Relaxed point defects in InAs (R3m)

Each is one defect in a periodic cell, named by the atoms that it adds and removes. Nearby atoms may have rearranged, and its site needn't be the most stable one. Unless it was free, the lattice is the bulk crystal's, which may come from another functional.

One interstitial As atom (As36In35, charge +2, atomic moments summing to 0.5 μB), loosely relaxed in r2SCAN:
71
Lattice="-8.6233 -7.468 0 2.1558 -11.202 0 0 -2.4893 17.6959" pbc="T T T"
In -4.32 -14.925 0.002
As -6.457 -18.653 2.559
As -6.478 -11.165 2.611
As -2.161 -11.227 2.565
As -0.032 -7.468 2.616
As -4.331 -7.438 2.583
As -2.169 -3.719 2.601
As -4.341 -14.906 2.667
In -0.013 -9.976 3.393
In -4.292 -9.925 3.399
In -0.031 -2.445 3.44
In -2.165 -13.682 3.507
In -6.54 -13.639 3.462
In -6.49 -6.202 3.475
In -2.191 -6.198 3.46
As 0.027 -10.176 6.047
As -4.309 -17.424 6.131
As -4.083 -9.876 6.057
As -2.14 -6.224 6.116
As 0.023 -2.45 6.097
As -2.109 -13.787 6.162
As -6.486 -13.685 6.282
In -6.288 -10.911 6.826
In -0.146 -7.777 6.888
In -4.293 -7.421 7.029
In -6.397 -18.687 7.06
In -4.264 -14.974 7.09
In -2.11 -11.339 7.05
In -2.036 -3.784 7.088
As 0.814 -5.396 8.31
As -6.411 -18.702 9.695
As -4.233 -14.98 9.721
As -2.091 -11.252 9.687
As -6.434 -11.172 9.66
As -4.321 -7.507 9.673
As 0.011 -7.532 9.662
As -2.114 -3.786 9.725
In -4.291 -17.455 10.637
In -2.104 -13.72 10.641
In 0.061 -10.076 10.646
In -4.153 -9.942 10.631
In -2.173 -6.279 10.607
In -0.001 -2.491 10.639
In -6.336 -13.776 10.712
As -2.162 -6.238 13.244
As -4.311 -17.43 13.262
As -6.476 -13.694 13.315
As -2.151 -13.697 13.268
As -4.303 -9.958 13.252
As 0.005 -9.957 13.266
As -0.001 -2.484 13.266
In 0.009 -14.962 14.131
In -6.461 -11.193 14.141
In -6.452 -18.672 14.156
In -4.293 -14.96 14.154
In -2.145 -11.22 14.151
In -4.31 -7.469 14.152
In -0.021 -7.482 14.159
As -6.45 -18.672 16.796
As 0.022 -14.951 16.769
As -4.303 -14.95 16.792
As -6.441 -11.212 16.779
As -2.142 -11.21 16.791
As -4.313 -7.46 16.797
As 0.007 -7.477 16.799
In -6.461 -13.694 17.648
In -2.143 -13.704 17.623
In -8.609 -9.96 17.618
In -4.302 -9.944 17.64
In 0.009 -9.96 17.656
In -2.155 -6.219 17.655

One interstitial As atom (As36In35, charge -2, atomic moments summing to 0.6 μB), relaxed in r2SCAN:
71
Lattice="-8.6233 -7.468 0 2.1558 -11.202 0 0 -2.4893 17.6959" pbc="T T T"
In 0 -7.455 0.008
As -6.489 -18.665 2.614
As -4.304 -14.913 2.615
As -6.468 -11.193 2.633
As -2.171 -11.174 2.597
As -4.308 -7.451 2.623
As -0.004 -7.44 2.642
As -2.161 -3.716 2.617
In -6.468 -13.675 3.548
In -2.156 -13.644 3.519
In -0.02 -9.933 3.518
In -6.487 -6.205 3.501
In -4.325 -9.932 3.553
In -2.174 -6.19 3.566
In -0.011 -2.476 3.551
As -4.363 -17.418 6.131
As -2.146 -13.637 6.141
As -6.434 -13.697 6.188
As -4.343 -9.855 6.195
As -0.017 -9.95 6.156
As -2.179 -6.212 6.202
As -0.045 -2.544 6.195
In -6.479 -18.709 7.001
In -2.198 -11.173 7.017
In 0.009 -7.457 7.025
In -6.444 -11.204 7.056
In -4.253 -14.947 7.159
In -4.373 -7.372 7.266
In -2.22 -3.745 7.256
As -2.198 -16.12 8.782
As -6.357 -18.529 9.654
As -1.997 -11.406 9.665
As -6.378 -11.298 9.715
As -0.242 -7.545 9.671
As -4.571 -14.691 9.833
As -4.404 -7.925 9.9
As -1.697 -3.61 9.893
In -4.192 -17.28 10.467
In -1.996 -13.9 10.485
In -2.412 -6.191 10.454
In -6.859 -13.7 10.639
In 0.026 -10.007 10.563
In -8.255 -9.737 10.647
In -4.156 -10.351 10.692
As -4.299 -17.403 13.171
As -2.154 -13.712 13.175
As -0.003 -9.961 13.233
As -2.189 -6.211 13.164
As -6.543 -13.677 13.282
As -4.296 -10.032 13.324
As 0.056 -2.427 13.293
In -6.433 -18.62 14.147
In -4.32 -14.937 14.069
In 0.019 -14.939 14.066
In -2.118 -11.259 14.146
In -4.31 -7.481 14.078
In -0.059 -7.478 14.128
In -6.475 -11.213 14.207
As -4.315 -14.927 16.747
As 0.007 -14.938 16.744
As -6.457 -18.65 16.806
As -6.465 -11.207 16.849
As -2.132 -11.21 16.798
As -4.311 -7.47 16.756
As -0.016 -7.473 16.788
In -4.3 -17.401 17.671
In -6.477 -13.704 17.686
In -2.159 -13.694 17.655
In 2.136 -13.68 17.674
In -4.299 -9.944 17.68
In -2.172 -6.21 17.672

One interstitial In atom (As35In36, charge +3), relaxed in r2SCAN:
71
Lattice="-8.6233 -7.468 0 2.1558 -11.202 0 0 -2.4893 17.6959" pbc="T T T"
In -4.316 -4.977 1.733
As -6.518 -18.68 2.611
As -4.341 -14.92 2.648
As -6.475 -11.196 2.597
As -2.137 -11.144 2.611
As -4.3 -7.485 2.635
As 0.051 -7.511 2.616
As -2.128 -3.738 2.638
In -6.589 -13.604 3.626
In -2.163 -13.549 3.648
In -4.323 -10.089 3.626
In 0.001 -9.951 3.608
In 0.105 -2.412 3.629
In -6.592 -6.279 3.658
In -2.032 -6.295 3.657
As -6.462 -13.691 6.227
As -2.153 -13.683 6.245
As -4.313 -9.953 6.227
As 0.002 -9.957 6.221
As -0.002 -2.497 6.228
As -4.317 -17.432 6.255
As -2.148 -6.231 6.254
In -6.477 -18.683 7.121
In -4.301 -14.944 7.106
In -6.457 -11.213 7.115
In -2.141 -11.197 7.118
In -4.306 -7.477 7.118
In 0.016 -7.49 7.124
In -2.151 -3.747 7.107
As -6.461 -18.678 9.747
As -4.304 -14.941 9.737
As -6.458 -11.205 9.745
As -2.149 -11.206 9.746
As -2.148 -3.74 9.736
As -4.302 -7.473 9.754
As 0.012 -7.475 9.75
In -4.317 -17.418 10.603
In -6.464 -13.686 10.602
In -2.156 -13.69 10.594
In -4.312 -9.956 10.607
In -0.001 -9.955 10.601
In -2.148 -6.215 10.605
In -0.002 -2.487 10.598
As -6.473 -13.684 13.248
As -2.162 -13.68 13.241
As 0 -9.955 13.245
As -0.014 -2.485 13.244
As -4.347 -17.396 13.266
As -4.32 -9.982 13.272
As -2.131 -6.2 13.268
In -4.313 -7.467 13.925
In -6.481 -18.69 14.104
In -4.305 -14.91 14.106
In -0.009 -14.919 14.109
In -6.495 -11.212 14.102
In -2.131 -11.21 14.104
In 0.022 -7.49 14.101
As -6.502 -18.698 16.765
As -4.297 -14.885 16.767
As 0.013 -14.895 16.768
As -6.51 -11.223 16.761
As -2.094 -11.236 16.763
As -4.303 -7.477 16.773
As 0.053 -7.509 16.759
In -4.447 -17.343 17.574
In -6.471 -13.685 17.639
In -4.302 -10.113 17.561
In -2.021 -6.154 17.562
In -6.463 -21.15 17.67
In -2.148 -13.694 17.669
In 0.001 -9.955 17.675

One interstitial In atom (As35In36, charge +1), relaxed in r2SCAN:
71
Lattice="-8.6233 -7.468 0 2.1558 -11.202 0 0 -2.4893 17.6959" pbc="T T T"
As 2.028 -11.297 2.544
As -2.175 -11.048 2.538
As -4.279 -14.948 2.626
As -6.458 -11.186 2.599
As 0.16 -7.508 2.556
As -4.327 -7.435 2.615
As -2.173 -3.769 2.616
In -2.145 -13.473 3.42
In -6.666 -6.323 3.431
In -1.986 -6.339 3.422
In -6.397 -13.645 3.504
In -4.361 -9.902 3.513
In -0.006 -9.947 3.527
In -0.019 -2.547 3.509
In -4.316 -4.976 4.786
As -6.459 -13.67 6.148
As -4.38 -17.451 6.177
As -2.135 -13.614 6.159
As -4.337 -9.966 6.155
As -0.019 -9.972 6.164
As -2.092 -6.264 6.166
As 0.019 -2.491 6.15
In -6.533 -18.711 7.107
In -4.332 -14.902 7.086
In -6.47 -11.21 7.078
In -2.172 -11.142 7.121
In -4.31 -7.52 7.088
In 0.083 -7.507 7.092
In -2.097 -3.727 7.093
As -6.479 -18.697 9.739
As -4.306 -14.948 9.721
As -6.465 -11.218 9.717
As -2.155 -11.199 9.749
As -4.308 -7.479 9.719
As 0.022 -7.487 9.728
As -2.157 -3.75 9.726
In -4.323 -17.432 10.586
In -6.465 -13.692 10.615
In -2.163 -13.691 10.607
In -4.33 -9.956 10.608
In 0 -9.957 10.63
In -2.151 -6.236 10.59
In -0.003 -2.511 10.614
As -4.307 -17.422 13.233
As -4.319 -9.947 13.249
As -2.155 -6.233 13.235
As -6.462 -13.686 13.258
As -2.162 -13.683 13.252
As 0.01 -9.951 13.267
As -0.004 -2.503 13.256
In -6.445 -18.685 14.109
In -0.006 -14.959 14.109
In -4.306 -14.949 14.127
In -6.456 -11.208 14.132
In -2.152 -11.194 14.114
In -4.306 -7.47 14.124
In 0.01 -7.468 14.131
As -6.435 -18.677 16.76
As -0.008 -14.953 16.758
As -4.306 -14.94 16.781
As -6.457 -11.204 16.782
As -2.148 -11.176 16.764
As -4.302 -7.465 16.774
As 0.013 -7.463 16.783
In -6.462 -13.683 17.65
In -2.155 -13.661 17.588
In 0.027 -9.959 17.605
In -0.017 -2.493 17.592
In -4.301 -17.417 17.662
In -4.317 -9.941 17.654
In -2.153 -6.224 17.655

In in place of one As atom (As34In36, charge -2), relaxed in r2SCAN:
70
Lattice="-8.6233 -7.468 0 2.1558 -11.202 0 0 -2.4893 17.6959" pbc="T T T"
In -4.32 -14.938 0.007
In -6.472 -11.189 0.013
In -2.138 -11.205 0.007
In -4.32 -7.488 0.014
In 0.03 -7.467 0.015
In -2.169 -3.713 0.013
As -4.202 -14.913 2.644
As -2.196 -11.111 2.646
In -6.462 -18.691 2.662
As -6.506 -11.304 2.65
As -4.291 -7.502 2.652
As -0.011 -7.422 2.651
As -2.21 -3.783 2.65
In -6.412 -13.766 3.488
In -2.123 -13.584 3.499
In -4.409 -9.983 3.492
In -0.012 -9.908 3.537
In -6.44 -6.193 3.525
In -2.18 -6.236 3.51
In -0.042 -2.549 3.523
As -4.275 -17.408 6.21
As -6.458 -13.705 6.169
As -2.148 -13.676 6.174
As -4.334 -9.966 6.171
As -0.04 -9.931 6.217
As -2.162 -6.223 6.179
As -0.007 -2.54 6.213
In -6.465 -18.684 7.001
In -4.291 -14.94 7.071
In -6.468 -11.231 7.082
In -2.167 -11.202 7.073
In -4.3 -7.487 7.07
In 0.005 -7.464 7.072
In -2.159 -3.748 7.091
As -6.459 -18.686 9.687
As -4.305 -14.941 9.725
As -6.454 -11.219 9.742
As -2.152 -11.222 9.727
As -4.297 -7.493 9.724
As 0.009 -7.466 9.726
As -2.159 -3.751 9.747
In -4.312 -17.432 10.583
In -6.465 -13.699 10.624
In -2.167 -13.693 10.626
In -4.303 -9.964 10.622
In 0.005 -9.958 10.583
In -2.16 -6.235 10.622
In -0.002 -2.487 10.617
As -4.297 -17.41 13.234
As -0.012 -9.944 13.235
As -6.473 -13.707 13.262
As -2.171 -13.673 13.263
As -4.305 -9.948 13.261
As -2.164 -6.233 13.263
As -0.002 -2.482 13.266
In -6.459 -18.642 14.122
In -0.018 -14.95 14.136
In -6.444 -11.224 14.135
In -4.306 -14.942 14.175
In -2.145 -11.198 14.175
In -4.315 -7.474 14.173
In -0.002 -7.477 14.174
As -6.452 -18.655 16.743
As -4.304 -14.936 16.816
As 0.001 -14.944 16.753
As -6.447 -11.217 16.752
As -2.131 -11.199 16.813
As -4.309 -7.484 16.813
As -0.004 -7.467 16.814
In -8.617 -9.948 17.673

In in place of one As atom (As34In36, charge -1, atomic moments summing to 0.6 μB), relaxed in r2SCAN:
70
Lattice="-8.6233 -7.468 0 2.1558 -11.202 0 0 -2.4893 17.6959" pbc="T T T"
In 0.027 -7.471 0.001
In -6.489 -18.662 2.606
As -4.285 -14.988 2.642
As -6.501 -11.254 2.636
As -2.243 -11.179 2.633
As -4.223 -7.474 2.637
As 0.008 -7.474 2.647
As -2.159 -3.701 2.638
In -6.44 -13.746 3.512
In -2.174 -13.659 3.501
In -4.383 -9.958 3.508
In -2.11 -6.191 3.516
In -0.087 -9.983 3.567
In -6.377 -6.287 3.574
In 0.009 -2.566 3.647
As -4.283 -17.414 6.228
As -6.469 -13.698 6.176
As -2.16 -13.679 6.168
As -4.33 -9.963 6.173
As -0.053 -9.929 6.229
As -2.165 -6.216 6.175
As -0.01 -2.525 6.278
In -6.479 -18.658 7.038
In -4.299 -14.931 7.073
In -6.447 -11.23 7.1
In -2.172 -11.209 7.086
In -4.3 -7.491 7.08
In -0.005 -7.454 7.083
In -2.189 -3.754 7.102
As -6.459 -18.681 9.707
As -4.305 -14.943 9.72
As -6.45 -11.22 9.749
As -2.154 -11.224 9.731
As -4.295 -7.49 9.726
As 0.009 -7.465 9.728
As -2.162 -3.751 9.749
In -4.307 -17.429 10.586
In -6.463 -13.703 10.624
In -2.17 -13.695 10.628
In -4.301 -9.959 10.624
In -0.001 -9.956 10.584
In -2.159 -6.234 10.624
In -0.001 -2.49 10.608
As -4.293 -17.409 13.235
As -0.013 -9.943 13.233
As -6.47 -13.705 13.263
As -2.176 -13.674 13.264
As -4.299 -9.942 13.262
As -2.161 -6.229 13.264
As 0.001 -2.484 13.254
In -6.458 -18.646 14.093
In -0.016 -14.944 14.115
In -6.439 -11.217 14.114
In -4.308 -14.945 14.172
In -2.143 -11.199 14.165
In -4.31 -7.469 14.17
In 0.001 -7.476 14.162
As -6.455 -18.644 16.718
As -0.001 -14.934 16.736
As -6.438 -11.207 16.736
As -4.31 -14.938 16.819
As -2.134 -11.199 16.808
As -4.301 -7.468 16.818
As 0.001 -7.472 16.809
In -6.457 -21.136 17.607
In -4.326 -17.43 17.689
In -6.478 -13.665 17.678
In -2.144 -13.691 17.684
In -4.313 -9.963 17.688
In -2.151 -6.187 17.679

As in place of one In atom (As81In79, charge +2), relaxed in r2SCAN:
160
Lattice="-17.2467 0 0 -8.6233 -14.9361 0 -8.6233 4.9787 17.6959" pbc="T T T"
In -21.575 -14.925 0.005
In -17.25 -14.913 0.03
In -12.92 -14.925 0.004
In -23.703 -11.219 0.006
In -19.397 -11.199 0.01
In -15.086 -11.204 0.01
In -10.774 -11.224 0.007
In -21.528 -7.472 0.029
In -17.236 -7.467 0.009
In -12.944 -7.483 0.031
In -19.377 -3.723 0.005
In -15.102 -3.729 0.004
In -17.243 0.001 0.004
As -23.71 -11.194 2.641
As -19.402 -11.198 2.649
As -15.093 -11.201 2.648
As -10.783 -11.198 2.641
As -17.244 -7.465 2.648
As -8.622 -7.44 2.597
As -19.402 -3.735 2.64
As -15.086 -3.737 2.639
As -10.757 -3.746 2.595
As -6.489 -3.744 2.596
As -17.247 0.002 2.643
As -12.932 0.003 2.64
As -4.32 0.001 2.639
As -21.549 -7.467 2.659
As -12.941 -7.472 2.66
As -8.629 0.01 2.659
In -23.714 -13.686 3.519
In -19.411 -13.681 3.541
In -15.09 -13.685 3.54
In -10.784 -13.691 3.517
In -21.556 -9.959 3.541
In -17.247 -9.954 3.537
In -12.939 -9.964 3.541
In -8.624 -9.947 3.507
In -19.393 -6.219 3.541
In -15.096 -6.219 3.541
In -10.784 -6.224 3.518
In -6.462 -6.223 3.519
In -17.244 -2.489 3.518
In -12.926 -2.491 3.509
In -8.624 -2.483 3.517
In -4.319 -2.493 3.508
As -21.566 -9.957 6.194
As -17.25 -9.954 6.188
As -12.939 -9.958 6.194
As -25.876 -9.948 6.171
As -23.718 -6.222 6.17
As -19.404 -6.219 6.194
As -15.092 -6.215 6.194
As -10.782 -6.219 6.169
As -21.565 -2.494 6.171
As -17.247 -2.498 6.171
As -12.929 -2.487 6.17
As -8.624 -2.488 6.169
As -10.785 1.247 6.194
As -6.468 1.243 6.192
As -19.417 1.251 6.17
As -15.087 1.252 6.171
In -17.252 0.002 6.989
In -28.026 -11.203 7.067
In -23.724 -11.201 7.069
In -19.404 -11.198 7.075
In -15.096 -11.203 7.075
In -25.874 -7.461 7.06
In -21.561 -7.466 7.07
In -17.246 -7.466 7.076
In -12.935 -7.465 7.068
In -23.719 -3.736 7.06
In -19.402 -3.728 7.069
In -15.087 -3.724 7.069
In -10.776 -3.733 7.059
In -21.558 -0.006 7.069
In -12.941 0 7.069
In -8.625 -0.001 7.069
As -28.028 -11.214 9.738
As -23.718 -11.208 9.741
As -19.401 -11.198 9.729
As -15.092 -11.207 9.728
As -25.869 -7.465 9.714
As -21.556 -7.469 9.728
As -17.239 -7.47 9.729
As -12.929 -7.469 9.726
As -23.712 -3.74 9.714
As -19.387 -3.735 9.741
As -15.087 -3.729 9.74
As -10.768 -3.736 9.713
As -21.549 -0.004 9.74
As -17.244 -0.001 9.653
As -12.938 0.007 9.74
As -8.62 -0.004 9.727
In -21.557 -9.958 10.614
In -17.245 -9.957 10.619
In -12.942 -9.959 10.61
In -25.877 -9.95 10.591
In -23.715 -6.226 10.611
In -19.395 -6.231 10.615
In -15.087 -6.224 10.612
In -10.776 -6.221 10.61
In -21.559 -2.5 10.591
In -12.919 -2.489 10.59
In -8.617 -2.492 10.611
In -17.239 -2.449 10.571
In -19.367 1.22 10.571
In -15.126 1.226 10.57
In -6.466 1.244 10.614
In -10.773 1.252 10.611
As -25.89 -9.924 13.245
As -21.577 -2.507 13.246
As -12.906 -2.487 13.245
As -30.18 -9.978 13.266
As -21.587 -9.988 13.269
As -17.253 -9.949 13.273
As -28.032 -6.211 13.262
As -23.72 -6.225 13.263
As -19.387 -6.196 13.27
As -15.112 -6.183 13.268
As -25.863 -2.481 13.263
As -17.242 -2.352 13.31
As -23.677 1.25 13.268
As -19.292 1.18 13.308
As -15.211 1.188 13.308
As -10.811 1.257 13.267
As -17.246 0.001 14.145
In -30.18 -7.457 14.16
In -21.566 -7.468 14.158
In -17.245 -7.46 14.172
In -25.88 -7.441 14.17
In -28.002 -3.731 14.17
In -23.73 -3.747 14.171
In -19.45 -3.709 14.198
In -15.026 -3.695 14.194
In -21.561 -0.065 14.194
In -25.866 0.005 14.157
In -12.928 -0.041 14.193
In -23.722 3.735 14.17
In -10.786 3.744 14.17
In -19.371 3.768 14.193
In -15.16 3.776 14.193
As -17.243 -0.003 16.668
As -30.17 -7.466 16.808
As -25.866 -7.463 16.816
As -21.556 -7.467 16.807
As -17.237 -7.469 16.817
As -28.012 -3.734 16.816
As -23.708 -3.74 16.817
As -19.412 -3.745 16.827
As -15.054 -3.742 16.824
As -25.863 -0.005 16.806
As -21.57 -0.02 16.824
As -12.91 -0.009 16.824
As -23.714 3.732 16.815
As -10.775 3.738 16.815
As -19.4 3.756 16.823
As -15.098 3.76 16.824
In -17.234 -2.54 17.647
In -19.443 1.27 17.647
In -15.045 1.272 17.646
